Relaxed structures from a DFT study of interstitial O near the interface of amorphous HfO2 on amorphous InGaZnO4

They can include metastable forms and reference structures, such as a clean host or a free molecule. Learned potentials proposed many of the starting structures, and made any amorphous part.

A periodic cell (Ga20Hf40In20O161Zn20, charge +1, net moment 1 μB), relaxed in r2SCAN:
261
Lattice="11 0 0 0 11 0 0 0 26.3517" pbc="T T T"
O 7.834 1.039 0.07
O 6.013 8.399 0.124
In 1.703 9.311 0.225
O 4.349 5.707 0.447
O 5.154 0.086 0.461
Ga 0.852 4.342 0.719
O 3.406 8.261 0.68
In 9.493 2.178 0.878
O 10.356 5.596 0.886
Zn 5.21 2.021 0.995
O 0.198 7.959 1.121
O 7.605 9.772 1.548
Zn 6.959 7.519 1.61
O 7.161 5.446 1.694
In 4.814 9.564 1.816
O 0.725 10.297 1.844
In 1.861 1.047 1.885
In 9.679 9.567 1.854
O 0.736 2.849 1.983
O 1.819 5.364 2.001
Zn 7.245 0.601 2.06
O 3.633 2.158 2.184
Ga 8.976 5.52 2.236
In 3.619 6.595 2.222
O 8.774 7.463 2.302
O 6.595 2.426 2.36
Ga 0.637 6.777 2.479
O 9.233 0.875 2.641
O 9.205 3.674 2.639
O 5.335 7.75 2.799
O 3.185 10.454 2.83
Zn 2.918 3.771 2.896
Zn 6.166 4.218 2.867
O 1.969 7.829 3.147
O 5.826 10.865 3.385
O 4.491 4.857 3.465
O 10.442 5.94 3.647
Ga 1.6 9.623 3.563
Zn 4.22 0.956 3.695
Zn 8.127 2.461 3.827
In 0.086 3.856 3.78
O 10.316 9.304 3.927
O 1.216 0.635 4.077
O 7.652 5.99 4.528
In 9.106 7.611 4.509
In 10.185 0.396 4.574
O 1.971 3.981 4.599
In 5.771 7.176 4.76
Ga 6.835 10.377 4.808
O 3.651 6.773 4.939
O 7.276 8.651 4.992
O 6.788 3.256 5.051
O 8.168 0.665 5.218
O 10.183 2.644 5.187
O 3.744 1.773 5.377
O 2.045 9.436 5.43
In 3.654 4.755 5.546
Ga 7.268 4.811 5.886
Zn 5.449 2.152 6.047
In 2.014 0.661 6.051
Ga 2.96 7.98 6.081
O 5.968 0.088 6.295
O 5.636 5.588 6.326
O 9.897 7.539 6.471
O 10.958 10.779 6.485
O 4.736 8.433 6.673
Zn 0.367 8.827 6.716
Ga 10.633 3.072 6.92
Ga 7.756 0.963 7.06
O 0.081 4.778 7.416
O 8.355 4.884 7.38
O 1.8 7.437 7.385
Ga 4.855 10.117 7.381
O 1.001 1.946 7.594
O 3.297 4.481 7.587
Ga 9.768 6.105 7.564
O 6.482 2.216 7.707
Zn 5.541 6.952 7.725
O 3.154 10.775 7.654
O 9.201 2.166 7.752
Zn 1.756 5.609 8.049
O 8.477 10.603 8.082
In 10.41 0.428 8.441
O 7.212 7.235 8.661
O 0.556 9.544 8.796
In 7.827 3.448 8.914
O 5.79 10.344 8.944
Zn 2.08 2.267 9.109
Ga 2.338 9.99 9.145
In 7.657 9.128 9.222
Ga 4.242 4.491 9.257
O 4.565 6.391 9.297
O 10.263 6.691 9.311
Zn 5.555 1.395 9.376
O 3.976 2.633 9.508
O 3.635 8.823 9.7
O 6.144 4.443 9.988
Ga 10.921 8.327 10.046
O 2.398 5.413 10.069
O 2.173 0.429 10.234
O 7.194 1.935 10.303
O 10.096 0.958 10.429
O 9.064 3.963 10.549
In 6.381 6.552 10.544
Ga 3.162 7.137 10.467
O 9.309 9.051 10.624
Ga 4.983 9.796 10.652
Ga 9.673 5.682 10.755
O 1.423 2.722 10.921
O 1.435 7.927 11.038
O 6.46 8.742 11.049
O 5.066 0.553 11.187
In 8.318 0.602 11.383
Zn 0.682 0.633 11.514
In 3.442 1.77 11.522
Ga 1.764 4.399 11.569
O 8.234 6.447 11.593
Zn 6.787 3.304 11.709
O 0.047 5.191 11.873
O 4.564 6.845 11.925
O 3.612 3.918 11.975
O 3.64 9.514 12.165
In 9.899 3.195 12.39
In 8.685 8.473 12.604
O 0.385 10 12.577
Ga 4.467 5.238 12.839
O 8.037 2.162 12.883
Ga 1.129 8.365 12.935
O 6.197 4.542 13.079
O 8.123 10.493 13.079
O 10.995 1.647 13.201
O 10.469 7.504 13.32
O 4.369 9.654 13.276
O 2.828 1.039 13.382
O 1.419 4.057 13.511
O 2.058 6.786 13.48
Zn 5.583 8.085 13.473
Zn 7.801 5.74 13.605
O 7.314 7.587 13.823
O 9.46 4.596 13.925
Hf 0.259 5.734 14.086
Zn 10.603 10.823 14.06
Hf 1.645 2.307 14.388
Zn 2.985 10.49 14.549
Hf 7.666 0.965 14.687
O 4.223 5.505 14.656
O 1.84 8.887 14.835
O 5.88 2.285 15.079
O 4.73 8.146 15.25
Hf 2.973 7.118 15.324
O 9.29 0 15.42
Hf 5.632 4.243 15.376
O 0.959 0.305 15.615
O 7.31 5.211 15.559
O 8.697 2.41 15.752
O 3.127 2.718 15.798
O 1.649 5.599 15.833
O 10.208 6.048 15.84
O 6.406 10.856 15.794
O 0.404 2.836 15.867
Hf 9.103 4.375 16.162
O 3.867 10.633 16.243
Hf 4.71 1.369 16.549
Hf 10.285 1.304 16.696
Hf 5.677 9.176 16.755
Hf 1.095 9.618 16.846
O 7.349 8.11 16.989
O 2.253 7.809 17.162
O 10.64 8.19 17.201
O 5.39 4.297 17.319
Hf 1.841 3.389 17.409
Hf 0.526 6.358 17.444
O 10.808 4.29 17.599
O 4.913 7.431 17.849
O 8.227 4.718 17.921
O 10.442 10.589 17.862
O 5.899 1.505 18.1
Hf 6.625 6.19 18.147
Hf 8.9 8.764 18.185
O 9.322 1.991 18.341
O 3.48 2.325 18.272
O 2.222 10.22 18.316
O 1.026 1.862 18.362
O 2.045 5.155 18.546
O 5.103 9.894 18.639
O 7.915 10.443 18.655
Hf 3.475 8.498 19.037
Hf 5.205 3.265 19.193
O 8.009 7.206 19.231
Hf 9.75 3.833 19.3
O 10.52 6.086 19.309
Hf 2.526 0.834 19.637
Hf 9.56 0.449 19.679
O 5.728 5.36 19.689
O 1.595 7.78 19.719
Hf 6.252 0.234 19.829
O 9.9 8.874 20.009
O 6.808 2.568 20.213
O 4.518 1.283 20.377
Hf 1.325 5.768 20.384
O 8.547 4.816 20.518
O 0.439 0.194 20.57
O 2.93 9.959 20.615
O 0.399 3.995 20.651
O 4.199 7.618 20.684
O 9.613 2.25 20.797
O 4.112 3.842 20.799
Hf 9.201 6.713 20.913
O 8.044 0.205 21.009
Hf 0.711 9.14 21.061
O 2.217 1.992 21.32
O 5.939 9.911 21.497
Hf 4.615 5.733 21.608
Hf 7.532 3.563 21.789
O 0.102 6.991 21.761
Hf 0.334 2.233 21.866
O 7.865 7.821 21.897
O 2.492 5.924 21.991
Hf 4.078 2.337 22.316
O 6.454 5.21 22.281
Hf 4.114 9.224 22.269
Hf 7.847 9.773 22.442
O 2.018 8.684 22.598
O 10.045 9.553 22.571
O 3.976 0.227 22.838
O 6.11 2.435 22.889
O 8.888 5.577 22.859
O 5.036 7.385 23.108
O 4.098 4.292 23.216
O 8.666 2.87 23.324
O 0.572 0.81 23.44
O 0.366 3.399 23.503
Hf 1.483 6.955 23.461
Hf 7.202 6.704 23.571
O 8.479 0.081 24.046
O 7.212 8.735 24.148
O 3.215 2.118 24.285
Hf 9.646 4.412 24.377
Hf 10.368 10.414 24.386
O 3.903 9.266 24.517
O 6.084 0.286 24.554
Hf 7.241 1.995 24.607
O 0.046 6.017 24.601
O 2.908 6.339 24.713
Hf 4.085 0.243 24.865
O 5.846 5.822 24.891
O 0.572 8.619 24.887
Hf 1.165 2.066 24.989
Hf 3.97 4.347 25.182
O 8.453 6.323 25.266
Hf 4.539 7.416 25.326
O 5.533 3.044 25.718
O 8.209 3.588 25.675
Hf 7.234 10.015 25.8
O 10.756 0.81 25.916
O 10.724 3.344 25.921
Hf 10.118 7.267 25.88
O 9.271 9.241 25.923
O 2.232 3.683 26.01
O 2.342 0.385 26.106
Zn 6.837 4.851 26.247

A periodic cell (Ga20Hf40In20O161Zn20, charge +1, net moment 1 μB), relaxed in r2SCAN:
261
Lattice="11 0 0 0 11 0 0 0 26.3517" pbc="T T T"
O 7.857 1.014 0.1
O 6.068 8.397 0.129
In 1.731 9.309 0.219
O 4.388 5.715 0.443
O 5.195 0.091 0.459
Ga 0.889 4.353 0.712
O 3.443 8.265 0.669
In 9.531 2.196 0.877
O 10.387 5.61 0.895
Zn 5.216 2.043 0.976
O 0.209 7.974 1.117
Zn 6.961 7.46 1.601
O 7.61 9.81 1.569
O 7.182 5.41 1.706
In 4.838 9.563 1.801
In 9.717 9.581 1.841
O 0.769 10.299 1.847
In 1.884 1.057 1.887
Zn 7.252 0.627 2.022
O 0.759 2.856 1.979
O 1.847 5.374 1.995
O 3.663 2.164 2.18
Ga 9.004 5.524 2.233
In 3.651 6.595 2.221
O 6.653 2.427 2.314
O 8.77 7.48 2.271
Ga 0.661 6.786 2.468
O 9.242 0.857 2.626
O 9.234 3.674 2.636
O 5.365 7.762 2.793
O 3.233 10.465 2.83
Zn 2.953 3.777 2.899
Zn 6.221 4.199 2.96
O 1.995 7.841 3.122
O 5.89 10.918 3.35
O 4.516 4.864 3.467
O 10.449 5.96 3.631
Ga 1.649 9.633 3.561
Zn 4.242 0.96 3.697
In 0.111 3.868 3.78
Zn 8.21 2.458 3.877
O 10.314 9.305 3.908
O 1.233 0.64 4.077
O 7.664 6.014 4.523
In 9.123 7.624 4.519
In 10.21 0.375 4.588
O 1.992 4.003 4.585
In 5.787 7.215 4.774
Ga 6.859 10.409 4.813
O 3.672 6.817 4.922
O 6.777 3.303 4.978
O 7.296 8.682 4.962
O 8.187 0.702 5.213
O 10.173 2.657 5.17
O 3.752 1.765 5.368
O 2.096 9.462 5.41
In 3.648 4.81 5.555
Ga 7.271 4.831 5.88
Zn 5.446 2.173 6.045
In 2.039 0.639 6.072
Ga 2.996 8.016 6.093
O 5.971 0.104 6.284
O 5.643 5.609 6.315
O 9.907 7.542 6.476
O 10.981 10.752 6.488
O 4.77 8.456 6.68
Zn 0.39 8.814 6.781
Ga 10.626 3.083 6.918
Ga 7.764 0.982 7.074
O 0.071 4.793 7.403
O 8.35 4.889 7.373
O 1.818 7.46 7.369
Ga 4.891 10.134 7.43
O 1.002 1.952 7.56
O 3.274 4.541 7.574
Ga 9.755 6.12 7.587
O 6.488 2.255 7.671
Zn 5.565 6.963 7.732
O 3.163 10.733 7.681
O 9.206 2.176 7.755
O 8.487 10.596 8.041
Zn 1.728 5.647 8.09
In 10.42 0.409 8.44
O 7.228 7.255 8.66
O 0.607 9.547 8.832
In 7.815 3.475 8.92
O 5.783 10.395 8.989
Zn 2.019 2.315 9.106
In 7.595 9.18 9.228
Ga 2.391 10.019 9.233
Ga 4.204 4.555 9.259
O 4.536 6.45 9.275
O 10.279 6.684 9.327
Zn 5.54 1.381 9.371
O 3.961 2.681 9.442
O 6.122 4.476 9.998
O 3.646 8.915 9.982
O 2.368 5.454 10.066
Ga 10.917 8.346 10.078
O 2.139 0.496 10.245
O 7.19 1.95 10.26
O 10.114 0.944 10.411
In 6.361 6.595 10.545
Ga 3.163 7.159 10.543
O 9.038 3.969 10.579
O 9.286 9.044 10.588
Ga 9.654 5.693 10.777
O 1.417 2.782 10.92
O 1.406 7.925 11.095
O 6.512 8.774 11.052
Ga 4.948 9.838 11.051
O 5.035 0.666 11.197
In 8.327 0.642 11.359
In 3.423 1.917 11.433
Zn 0.658 0.553 11.561
Ga 1.73 4.446 11.621
O 8.207 6.441 11.612
Zn 6.774 3.342 11.692
O 0.014 5.196 11.906
O 4.574 6.801 11.889
O 3.565 4.03 11.967
In 9.875 3.214 12.439
In 8.629 8.453 12.555
O 0.199 9.901 12.567
O 4.338 9.466 12.77
O 7.929 2.163 12.877
Ga 4.494 5.258 12.873
Ga 1.038 8.304 12.985
O 8.076 10.501 13.028
O 6.209 4.54 13.134
O 10.793 1.552 13.189
O 2.292 0.511 13.258
O 10.396 7.43 13.365
Zn 5.565 8.223 13.435
O 3.326 1.587 13.518
O 2.027 6.669 13.451
O 1.234 3.881 13.564
Zn 7.796 5.785 13.693
O 7.255 7.618 13.839
O 9.406 4.58 13.979
Zn 10.271 10.735 13.976
Hf 0.248 5.675 14.128
Zn 3.402 10.089 14.279
Hf 1.474 2.078 14.465
Hf 7.431 0.975 14.629
O 4.266 5.508 14.703
O 1.821 8.802 14.762
O 5.702 2.277 15.091
Hf 2.982 7.088 15.284
O 4.676 8.25 15.265
Hf 5.69 4.246 15.396
O 8.97 10.895 15.411
O 0.661 0.295 15.546
O 8.461 2.367 15.714
O 7.358 5.218 15.665
O 6.083 10.833 15.71
O 1.654 5.614 15.844
O 2.877 2.623 15.899
O 0.147 2.787 15.907
O 10.212 6.009 15.899
O 3.354 10.729 16.083
Hf 9.182 4.277 16.192
Hf 4.518 1.282 16.507
Hf 10.02 1.172 16.586
Hf 1.271 9.713 16.733
Hf 5.816 9.047 16.76
O 7.496 8.073 16.925
O 2.382 7.835 17.144
O 10.781 8.248 17.148
O 5.387 4.282 17.33
Hf 0.586 6.398 17.448
Hf 1.752 3.346 17.484
O 10.863 4.325 17.646
O 10.453 10.596 17.843
O 5.057 7.394 17.863
O 5.827 1.461 18.036
O 8.293 4.628 17.96
Hf 6.728 6.108 18.144
Hf 9.02 8.761 18.145
O 9.319 1.996 18.306
O 3.456 2.283 18.291
O 2.229 10.243 18.359
O 5.098 9.899 18.528
O 1.007 1.945 18.638
O 2.096 5.145 18.56
O 7.947 10.412 18.585
Hf 3.527 8.487 19.002
Hf 5.201 3.213 19.145
O 8.096 7.185 19.192
Hf 9.805 3.803 19.308
O 10.576 6.108 19.321
Hf 9.636 0.444 19.645
Hf 2.54 0.836 19.673
O 5.82 5.297 19.695
O 1.651 7.763 19.694
Hf 6.288 0.242 19.752
O 9.961 8.881 19.995
O 6.825 2.498 20.158
O 4.544 1.26 20.381
Hf 1.375 5.756 20.377
O 0.474 0.167 20.62
O 8.616 4.799 20.551
O 4.256 7.589 20.65
O 2.974 9.914 20.617
O 0.421 4.017 20.716
O 9.649 2.227 20.778
O 4.151 3.823 20.787
O 8.089 0.175 20.944
Hf 9.251 6.719 20.904
Hf 0.787 9.115 21.034
O 2.253 1.984 21.38
O 5.967 9.913 21.447
Hf 4.671 5.711 21.581
Hf 7.534 3.526 21.721
O 0.157 7.019 21.758
Hf 0.361 2.231 21.863
O 7.876 7.826 21.859
O 2.545 5.925 21.99
Hf 4.168 9.21 22.243
Hf 4.107 2.324 22.306
O 6.51 5.188 22.282
Hf 7.881 9.774 22.398
O 2.065 8.683 22.611
O 10.037 9.552 22.588
O 4.009 0.21 22.835
O 6.15 2.407 22.876
O 8.961 5.659 22.876
O 5.081 7.372 23.091
O 4.147 4.279 23.207
O 8.682 2.908 23.277
Hf 1.523 6.952 23.445
O 0.59 0.81 23.457
O 0.388 3.394 23.512
Hf 7.244 6.705 23.551
O 8.492 0.118 24.045
O 7.248 8.746 24.128
O 3.247 2.113 24.287
Hf 9.683 4.42 24.351
Hf 10.387 10.42 24.377
O 3.957 9.254 24.516
O 6.105 0.295 24.554
Hf 7.277 1.993 24.568
O 0.09 6.022 24.613
O 2.953 6.332 24.707
Hf 4.104 0.234 24.853
O 5.89 5.821 24.888
O 0.586 8.636 24.889
Hf 1.192 2.072 24.993
Hf 4.004 4.349 25.168
O 8.474 6.313 25.284
Hf 4.577 7.406 25.313
O 5.576 3.054 25.707
O 8.253 3.557 25.658
Hf 7.248 10.014 25.768
O 10.772 0.828 25.93
O 10.758 3.368 25.919
Hf 10.138 7.268 25.875
O 9.278 9.257 25.941
O 2.272 3.684 26.012
O 2.369 0.381 26.105
Zn 6.871 4.824 26.242

A periodic cell (Ga20Hf40In20O161Zn20, charge +1, net moment 1 μB), relaxed in HSE06:
261
Lattice="11 0 0 0 11 0 0 0 26.3517" pbc="T T T"
O 7.835 1.016 0.072
O 6.01 8.39 0.121
In 1.696 9.295 0.233
O 4.336 5.702 0.436
O 5.147 0.072 0.47
Ga 0.862 4.316 0.722
O 3.401 8.257 0.671
In 9.483 2.146 0.866
O 10.37 5.577 0.873
Zn 5.203 2.001 1.007
O 0.186 7.946 1.127
O 7.634 9.748 1.533
Zn 6.96 7.49 1.595
O 7.169 5.417 1.687
In 4.814 9.546 1.805
O 0.73 10.278 1.85
In 1.868 1.023 1.892
In 9.688 9.532 1.853
O 0.794 2.849 2.01
O 1.825 5.364 1.985
Zn 7.248 0.573 2.054
O 3.631 2.131 2.203
Ga 8.987 5.496 2.215
In 3.612 6.59 2.192
O 8.772 7.43 2.304
O 6.591 2.407 2.371
Ga 0.638 6.761 2.475
O 9.236 0.88 2.64
O 9.228 3.657 2.622
O 5.327 7.732 2.775
O 3.192 10.426 2.822
Zn 2.909 3.754 2.892
Zn 6.158 4.205 2.867
O 1.968 7.814 3.139
O 5.839 10.832 3.385
O 4.479 4.867 3.457
O 10.447 5.917 3.633
Ga 1.619 9.609 3.56
Zn 4.221 0.917 3.699
Zn 8.134 2.447 3.807
In 0.092 3.846 3.779
O 10.28 9.296 3.919
O 1.222 0.6 4.082
O 7.646 5.985 4.53
In 9.096 7.597 4.494
In 10.193 0.38 4.562
O 1.976 3.998 4.601
In 5.78 7.164 4.721
Ga 6.847 10.365 4.816
O 6.794 3.245 5.05
O 3.673 6.814 4.954
O 7.266 8.633 4.983
O 8.182 0.652 5.216
O 10.209 2.636 5.183
O 3.749 1.697 5.397
O 2.036 9.424 5.432
In 3.639 4.809 5.518
Ga 7.256 4.803 5.879
Zn 5.458 2.137 6.037
In 2.013 0.634 6.066
Ga 2.985 8.009 6.109
O 5.994 0.091 6.299
O 5.627 5.587 6.298
O 9.918 7.517 6.434
O 10.968 10.783 6.478
O 4.734 8.484 6.682
Zn 0.375 8.824 6.704
Ga 10.642 3.057 6.916
Ga 7.767 0.97 7.055
O 0.071 4.768 7.418
O 8.346 4.873 7.367
O 1.817 7.436 7.392
Ga 4.87 10.156 7.403
Ga 9.752 6.095 7.534
O 1.01 1.944 7.596
O 3.291 4.489 7.557
O 6.486 2.213 7.716
Zn 5.566 6.989 7.664
O 3.154 10.752 7.688
O 9.204 2.175 7.757
Zn 1.752 5.606 8.002
O 8.506 10.607 8.047
In 10.426 0.423 8.428
O 7.217 7.261 8.607
O 0.597 9.563 8.798
In 7.824 3.451 8.913
O 5.821 10.368 8.949
Zn 2.062 2.343 9.124
Ga 4.259 4.561 9.188
O 4.516 6.485 9.209
In 7.699 9.135 9.172
Ga 2.358 10.039 9.225
O 10.186 6.69 9.274
Zn 5.55 1.458 9.405
O 3.957 2.731 9.592
O 6.111 4.511 9.886
O 3.631 8.93 9.939
Ga 10.903 8.309 9.982
O 2.491 5.391 10.142
O 2.158 0.525 10.237
O 7.196 1.974 10.331
O 10.107 0.941 10.4
In 6.335 6.594 10.469
Ga 3.165 7.161 10.471
O 8.947 3.976 10.647
O 9.328 9.055 10.588
Ga 9.544 5.714 10.733
Ga 5.098 9.847 10.694
O 1.35 2.823 10.897
O 1.401 7.915 10.976
O 6.573 8.757 10.977
O 5.046 0.603 11.166
In 8.367 0.68 11.402
Zn 0.67 0.736 11.529
In 3.425 1.772 11.524
Ga 1.65 4.489 11.566
O 8.121 6.479 11.568
Zn 6.959 3.375 11.725
O 10.961 5.348 11.796
O 4.534 6.746 11.844
O 3.354 3.77 12.443
In 10.008 3.282 12.516
In 8.531 8.526 12.522
O 4.514 9.38 12.567
O 0.498 10.102 12.605
Ga 4.422 5.196 12.813
Ga 1.052 8.404 12.839
O 3.268 9.638 12.796
O 8.191 2.196 12.909
O 6.128 4.499 13.051
O 8.05 10.546 13.054
O 0.216 1.765 13.251
O 10.355 7.649 13.258
O 2.938 1.123 13.462
O 1.12 4.239 13.466
O 1.962 6.887 13.455
Zn 7.654 5.768 13.617
Zn 5.489 8.006 13.621
O 7.256 7.622 13.821
O 9.35 4.725 13.901
Hf 0.102 5.918 14.07
Zn 10.812 10.952 14.123
Hf 1.987 2.663 14.255
O 4.223 5.655 14.603
Hf 7.784 0.99 14.707
Zn 2.784 10.546 14.685
O 1.688 8.848 14.998
O 6.084 2.343 15.132
Hf 2.873 7.184 15.327
O 4.59 8.291 15.268
O 9.399 0.071 15.411
Hf 5.442 4.228 15.416
O 7.145 5.231 15.585
O 8.931 2.474 15.705
O 3.491 3 15.723
O 0.995 0.167 15.753
O 1.56 5.651 15.752
O 0.853 2.681 15.855
O 10.102 6.087 15.856
O 6.498 10.904 15.861
Hf 8.955 4.446 16.139
O 3.954 10.715 16.198
Hf 4.906 1.364 16.541
Hf 10.45 1.362 16.716
Hf 5.647 9.205 16.768
Hf 1.018 9.522 16.947
O 7.309 8.109 17.002
O 2.211 7.722 17.237
O 10.575 8.107 17.29
Hf 1.966 3.347 17.436
O 5.375 4.323 17.377
Hf 0.477 6.274 17.416
O 10.758 4.173 17.462
O 8.182 4.702 17.938
O 4.898 7.447 17.85
O 10.417 10.582 17.888
Hf 6.566 6.172 18.139
O 5.988 1.506 18.155
O 3.546 2.253 18.214
Hf 8.849 8.722 18.216
O 9.349 1.956 18.33
O 2.261 10.172 18.322
O 1.077 1.865 18.402
O 2.003 5.109 18.516
O 5.093 9.902 18.644
O 7.898 10.409 18.706
Hf 3.458 8.474 19.056
Hf 5.236 3.246 19.229
O 7.981 7.163 19.233
Hf 9.769 3.797 19.264
O 10.516 5.986 19.284
Hf 2.567 0.783 19.635
Hf 9.549 0.437 19.668
O 5.703 5.352 19.711
O 1.589 7.753 19.763
Hf 6.265 0.206 19.863
O 9.88 8.779 20.038
O 6.814 2.575 20.271
O 4.53 1.273 20.379
Hf 1.311 5.736 20.382
O 8.57 4.772 20.503
O 0.424 0.145 20.57
O 0.418 3.948 20.636
O 2.946 9.937 20.63
O 4.193 7.597 20.704
O 9.634 2.226 20.781
O 4.096 3.816 20.797
Hf 9.189 6.674 20.887
O 8.052 0.181 21.037
Hf 0.68 9.107 21.082
O 2.23 1.935 21.32
O 5.952 9.87 21.511
Hf 4.606 5.709 21.613
Hf 7.561 3.581 21.825
O 0.087 6.918 21.756
Hf 0.346 2.193 21.852
O 7.888 7.773 21.92
O 2.482 5.884 21.984
Hf 4.086 2.313 22.321
O 6.439 5.201 22.285
Hf 4.116 9.197 22.275
Hf 7.86 9.733 22.447
O 2.006 8.645 22.598
O 10.054 9.509 22.587
O 3.999 0.205 22.844
O 6.117 2.434 22.915
O 8.849 5.478 22.858
O 5.034 7.361 23.119
O 4.091 4.262 23.215
O 8.676 2.82 23.341
O 0.571 0.779 23.445
Hf 1.485 6.915 23.449
O 0.363 3.355 23.504
Hf 7.2 6.672 23.577
O 8.479 0.034 24.055
O 7.212 8.705 24.149
O 3.215 2.084 24.288
Hf 9.655 4.371 24.382
Hf 10.374 10.387 24.395
O 3.901 9.245 24.51
O 6.087 0.265 24.57
Hf 7.238 1.97 24.608
O 0.044 5.989 24.584
O 2.912 6.317 24.703
Hf 4.088 0.216 24.868
O 5.845 5.803 24.9
O 0.581 8.596 24.902
Hf 1.167 2.037 24.986
Hf 3.966 4.336 25.177
O 8.469 6.303 25.252
Hf 4.538 7.4 25.321
O 5.527 3.042 25.739
O 8.215 3.557 25.675
Hf 7.251 9.989 25.794
O 10.757 0.783 25.916
O 10.73 3.305 25.941
Hf 10.129 7.242 25.871
O 9.281 9.208 25.916
O 2.23 3.665 25.999
O 2.341 0.356 26.113
Zn 6.829 4.804 26.246
